Relaxed structures from a DFT study of Al(CH3)3 adsorbed on Rh(111)

They can include metastable forms and reference structures, such as a clean host or a free molecule. Learned potentials proposed many of the starting structures, and made any amorphous part.

A slab (AlC3H9Rh64), relaxed in rev-vdW-DF2 with the first 32 atoms held:
77
Lattice="10.7803 0 0 -5.3901 9.336 0 0 0 25" pbc="T T F"
Rh 0 1.556 6
Rh 2.695 1.556 6
Rh 5.39 1.556 6
Rh 8.085 1.556 6
Rh -1.347 3.89 6
Rh 1.347 3.89 6
Rh 4.043 3.89 6
Rh 6.738 3.89 6
Rh -2.695 6.224 6
Rh 0 6.224 6
Rh 2.695 6.224 6
Rh 5.39 6.224 6
Rh -4.043 8.558 6
Rh -1.348 8.558 6
Rh 1.348 8.558 6
Rh 4.043 8.558 6
Rh 1.347 0.778 8.2
Rh 4.043 0.778 8.2
Rh 6.738 0.778 8.2
Rh 9.433 0.778 8.2
Rh 0 3.112 8.2
Rh 2.695 3.112 8.2
Rh 5.39 3.112 8.2
Rh 8.085 3.112 8.2
Rh -1.347 5.446 8.2
Rh 1.347 5.446 8.2
Rh 4.043 5.446 8.2
Rh 6.738 5.446 8.2
Rh -2.695 7.78 8.2
Rh 0 7.78 8.2
Rh 2.695 7.78 8.2
Rh 5.39 7.78 8.2
Rh 0 0.007 10.412
Rh 2.672 0.004 10.379
Rh 5.38 0.003 10.368
Rh 8.088 0.013 10.351
Rh -1.335 2.322 10.386
Rh 1.334 2.321 10.383
Rh 4.031 2.334 10.368
Rh 6.742 2.337 10.366
Rh -2.698 4.672 10.362
Rh -0.003 4.667 10.355
Rh 2.688 4.669 10.366
Rh 5.389 4.68 10.366
Rh -4.052 7.027 10.386
Rh -1.356 7.009 10.355
Rh 1.345 7.007 10.361
Rh 4.049 7.007 10.352
Rh 2.712 1.576 12.521
Rh 5.388 1.566 12.531
Rh 8.059 1.563 12.534
Rh -1.372 3.911 12.515
Rh 1.355 3.914 12.518
Rh 4.045 3.899 12.533
Rh 6.725 3.897 12.53
Rh -2.699 6.205 12.515
Rh -0.001 6.231 12.518
Rh 2.688 6.234 12.532
Rh 5.375 6.222 12.53
Rh 3.986 8.54 12.525
Rh -1.326 8.57 12.523
Rh 1.345 8.562 12.527
Rh -0.007 1.623 12.733
Rh -3.986 8.532 12.735
Al 5.223 9.235 14.527
H 0.569 3.202 14.734
H -2.268 8.345 14.719
C 0.111 2.198 14.817
C -3.372 8.386 14.8
H -0.871 2.326 15.297
H -3.7 7.451 15.279
H 0.794 1.681 15.524
H -3.526 9.226 15.509
C 4.484 8.764 16.279
H 4.397 7.67 16.362
H 3.471 9.185 16.38
H 5.094 9.127 17.12

A slab (AlC3H9Rh64), relaxed in rev-vdW-DF2 with the first 32 atoms held:
77
Lattice="10.7803 0 0 -5.3901 9.336 0 0 0 25" pbc="T T F"
Rh 0 1.556 6
Rh 2.695 1.556 6
Rh 5.39 1.556 6
Rh 8.085 1.556 6
Rh -1.347 3.89 6
Rh 1.347 3.89 6
Rh 4.043 3.89 6
Rh 6.738 3.89 6
Rh -2.695 6.224 6
Rh 0 6.224 6
Rh 2.695 6.224 6
Rh 5.39 6.224 6
Rh -4.043 8.558 6
Rh -1.348 8.558 6
Rh 1.348 8.558 6
Rh 4.043 8.558 6
Rh 1.347 0.778 8.2
Rh 4.043 0.778 8.2
Rh 6.738 0.778 8.2
Rh 9.433 0.778 8.2
Rh 0 3.112 8.2
Rh 2.695 3.112 8.2
Rh 5.39 3.112 8.2
Rh 8.085 3.112 8.2
Rh -1.347 5.446 8.2
Rh 1.347 5.446 8.2
Rh 4.043 5.446 8.2
Rh 6.738 5.446 8.2
Rh -2.695 7.78 8.2
Rh 0 7.78 8.2
Rh 2.695 7.78 8.2
Rh 5.39 7.78 8.2
Rh 5.385 4.669 10.341
Rh 5.384 0.006 10.366
Rh 8.088 0 10.372
Rh 1.339 2.33 10.36
Rh 4.033 2.339 10.365
Rh 6.739 2.337 10.368
Rh 9.433 2.328 10.359
Rh -0.006 4.674 10.358
Rh 2.695 4.683 10.365
Rh 8.074 4.683 10.364
Rh -4.054 7.027 10.388
Rh -1.361 7.01 10.362
Rh 1.35 7.008 10.361
Rh 4.045 7.027 10.389
Rh -2.712 9.335 10.377
Rh 5.384 9.326 10.413
Rh -0.008 1.597 12.52
Rh 2.696 1.582 12.517
Rh 5.378 1.572 12.529
Rh 8.063 1.586 12.524
Rh -1.356 3.904 12.522
Rh 1.339 3.905 12.527
Rh 4.04 3.905 12.529
Rh 6.723 3.906 12.525
Rh -2.691 6.222 12.539
Rh -0.007 6.223 12.526
Rh 2.676 6.226 12.535
Rh 5.385 6.199 12.522
Rh -1.338 8.558 12.518
Rh 1.315 8.557 12.517
Rh -4.009 8.587 12.744
Rh 3.984 8.599 12.745
Al 5.359 7.588 14.547
H 2.46 0.564 14.73
H 8.311 0.714 14.69
C -3.58 9.009 14.819
C 3.511 9.113 14.778
H -2.985 8.226 15.315
H 2.858 8.37 15.261
H 1.016 0.019 15.514
H 9.705 0.066 15.485
C 5.289 6.772 16.324
H 4.374 6.167 16.417
H 6.147 6.095 16.456
H 5.302 7.508 17.142

A slab (AlC3H9Rh64), relaxed in rev-vdW-DF2 with the first 32 atoms held:
77
Lattice="10.7803 0 0 -5.3901 9.336 0 0 0 25" pbc="T T F"
Rh 0 1.556 6
Rh 2.695 1.556 6
Rh 5.39 1.556 6
Rh 8.085 1.556 6
Rh -1.347 3.89 6
Rh 1.347 3.89 6
Rh 4.043 3.89 6
Rh 6.738 3.89 6
Rh -2.695 6.224 6
Rh 0 6.224 6
Rh 2.695 6.224 6
Rh 5.39 6.224 6
Rh -4.043 8.558 6
Rh -1.348 8.558 6
Rh 1.348 8.558 6
Rh 4.043 8.558 6
Rh 1.347 0.778 8.2
Rh 4.043 0.778 8.2
Rh 6.738 0.778 8.2
Rh 9.433 0.778 8.2
Rh 0 3.112 8.2
Rh 2.695 3.112 8.2
Rh 5.39 3.112 8.2
Rh 8.085 3.112 8.2
Rh -1.347 5.446 8.2
Rh 1.347 5.446 8.2
Rh 4.043 5.446 8.2
Rh 6.738 5.446 8.2
Rh -2.695 7.78 8.2
Rh 0 7.78 8.2
Rh 2.695 7.78 8.2
Rh 5.39 7.78 8.2
Rh 0.003 0.013 10.351
Rh 2.695 0.007 10.412
Rh 5.367 0.003 10.38
Rh 8.075 0.003 10.368
Rh -1.343 2.337 10.366
Rh 1.36 2.322 10.386
Rh 4.03 2.321 10.383
Rh 6.726 2.334 10.368
Rh -2.696 4.68 10.366
Rh -0.003 4.672 10.362
Rh 2.692 4.667 10.355
Rh 5.383 4.669 10.367
Rh -4.036 7.007 10.352
Rh -1.357 7.027 10.386
Rh 1.339 7.009 10.355
Rh 4.04 7.007 10.361
Rh -0.027 1.563 12.534
Rh 5.408 1.575 12.521
Rh 8.083 1.566 12.531
Rh -1.361 3.897 12.53
Rh 1.323 3.912 12.515
Rh 4.05 3.915 12.518
Rh 6.74 3.899 12.533
Rh -2.711 6.222 12.53
Rh -0.003 6.205 12.515
Rh 2.693 6.231 12.518
Rh 5.383 6.234 12.532
Rh -4.1 8.54 12.524
Rh 1.368 8.57 12.522
Rh 4.039 8.562 12.527
Rh 2.688 1.623 12.732
Rh -1.293 8.531 12.736
Al -2.866 9.24 14.527
H 3.3 3.198 14.73
H 0.404 8.319 14.727
C 2.818 2.205 14.813
C -0.699 8.377 14.808
H 1.837 2.356 15.289
H -1.04 7.447 15.288
H 3.486 1.677 15.526
H -0.84 9.221 15.517
C -3.626 8.782 16.274
H -3.74 7.69 16.353
H -4.629 9.226 16.371
H -3.012 9.127 17.12

A slab (AlC3H9Rh64), relaxed in rev-vdW-DF2 with the first 32 atoms held:
77
Lattice="10.7803 0 0 -5.3901 9.336 0 0 0 25" pbc="T T F"
Rh 0 1.556 6
Rh 2.695 1.556 6
Rh 5.39 1.556 6
Rh 8.085 1.556 6
Rh -1.347 3.89 6
Rh 1.347 3.89 6
Rh 4.043 3.89 6
Rh 6.738 3.89 6
Rh -2.695 6.224 6
Rh 0 6.224 6
Rh 2.695 6.224 6
Rh 5.39 6.224 6
Rh -4.043 8.558 6
Rh -1.348 8.558 6
Rh 1.348 8.558 6
Rh 4.043 8.558 6
Rh 1.347 0.778 8.2
Rh 4.043 0.778 8.2
Rh 6.738 0.778 8.2
Rh 9.433 0.778 8.2
Rh 0 3.112 8.2
Rh 2.695 3.112 8.2
Rh 5.39 3.112 8.2
Rh 8.085 3.112 8.2
Rh -1.347 5.446 8.2
Rh 1.347 5.446 8.2
Rh 4.043 5.446 8.2
Rh 6.738 5.446 8.2
Rh -2.695 7.78 8.2
Rh 0 7.78 8.2
Rh 2.695 7.78 8.2
Rh 5.39 7.78 8.2
Rh 2.69 0 10.341
Rh 0 0.014 10.365
Rh 5.379 0.015 10.364
Rh 8.079 0.005 10.359
Rh -1.345 2.34 10.361
Rh 6.725 2.342 10.361
Rh 1.35 2.358 10.389
Rh 4.031 2.359 10.388
Rh 0.004 4.668 10.374
Rh 2.689 4.658 10.414
Rh 5.374 4.667 10.376
Rh 8.079 4.674 10.366
Rh -1.347 7.005 10.366
Rh 1.348 6.996 10.359
Rh 4.034 6.997 10.36
Rh 6.727 7.006 10.366
Rh 2.69 1.53 12.521
Rh -0.019 1.556 12.534
Rh 5.394 1.554 12.539
Rh 8.079 1.555 12.526
Rh -1.379 3.89 12.517
Rh 6.749 3.889 12.518
Rh -2.705 6.24 12.529
Rh 5.392 6.25 12.518
Rh -0.021 6.255 12.522
Rh 2.683 6.264 12.521
Rh -4.045 8.573 12.529
Rh -1.362 8.573 12.525
Rh 1.339 8.572 12.523
Rh 4.034 8.572 12.527
Rh 1.29 3.926 12.749
Rh 4.078 3.92 12.741
Al 2.681 2.919 14.548
H 0.219 5.299 14.722
H 5.127 5.288 14.718
C 0.83 4.378 14.805
C 4.512 4.371 14.807
H 0.197 3.613 15.282
H 5.139 3.609 15.294
H 1.626 4.681 15.516
H 3.714 4.686 15.512
C 2.674 2.073 16.313
H 1.788 1.426 16.41
H 3.564 1.433 16.419
H 2.667 2.795 17.144
